Relaxed structures: MoTe2 on ZrS2

In the stack, the two sheets are strained by up to about 3% to share a cell.

The stack (Mo13S24Te26Zr12), relaxed in r2SCAN+rVV10:
75
Lattice="12.7569 0 0 -6.3785 11.0478 0 0 0 24.0443" pbc="T T F"
S 2.125 0 7
S 8.504 0.001 7.001
S -1.062 1.84 7.001
S 5.316 1.84 7.001
S 2.128 3.682 7.001
S 8.505 3.683 7.001
S -1.065 5.523 7.001
S 5.315 5.524 7.001
S -4.253 7.364 7.001
S 2.127 7.365 7.001
S -1.064 9.207 7.001
S 5.316 9.208 7
Zr 0 0 8.441
Zr 6.379 0 8.44
Zr 3.189 1.841 8.441
Zr 9.568 1.842 8.441
Zr 0 3.683 8.441
Zr 6.378 3.682 8.441
Zr -3.19 5.525 8.44
Zr 3.189 5.523 8.44
Zr 0 7.365 8.441
Zr 6.378 7.365 8.442
Zr -3.189 9.207 8.442
Zr 3.19 9.206 8.441
S 4.25 -0.001 9.886
S 10.63 0.001 9.886
S 1.066 1.841 9.884
S 7.441 1.841 9.887
S -2.124 3.679 9.883
S 4.255 3.685 9.883
S 1.065 5.524 9.875
S 7.442 5.524 9.886
S -2.128 7.363 9.88
S 4.253 7.37 9.881
S -5.316 9.206 9.887
S 1.059 9.207 9.879
Te 5.71 0.454 13.449
Te 9.142 1.304 13.448
Te -0.185 2.154 13.45
Te 6.688 3.851 13.447
Te 7.671 7.252 13.447
Te 5.217 9.799 13.448
Te -4.106 10.653 13.447
Te 3.252 3.001 13.451
Te -2.636 4.706 13.451
Te 0.799 5.553 13.459
Te 4.236 6.398 13.453
Te -1.65 8.105 13.454
Te 1.786 8.951 13.455
Mo 0.31 0.17 15.247
Mo 3.745 1.02 15.248
Mo 7.179 1.87 15.249
Mo 10.613 2.72 15.249
Mo 1.291 3.569 15.25
Mo 4.726 4.418 15.249
Mo 8.159 5.269 15.249
Mo 5.707 7.818 15.248
Mo -3.615 8.669 15.248
Mo -0.179 9.519 15.25
Mo 3.255 10.369 15.249
Mo -1.163 6.12 15.25
Mo 2.273 6.968 15.251
Te 5.707 0.453 17.047
Te 9.142 1.303 17.046
Te -0.181 2.153 17.046
Te 3.254 3.003 17.046
Te 6.688 3.853 17.046
Te -2.634 4.703 17.046
Te 0.801 5.552 17.047
Te 4.235 6.402 17.046
Te 7.67 7.252 17.046
Te -1.653 8.102 17.046
Te 1.782 8.952 17.046
Te 5.217 9.801 17.046
Te -4.106 10.651 17.046
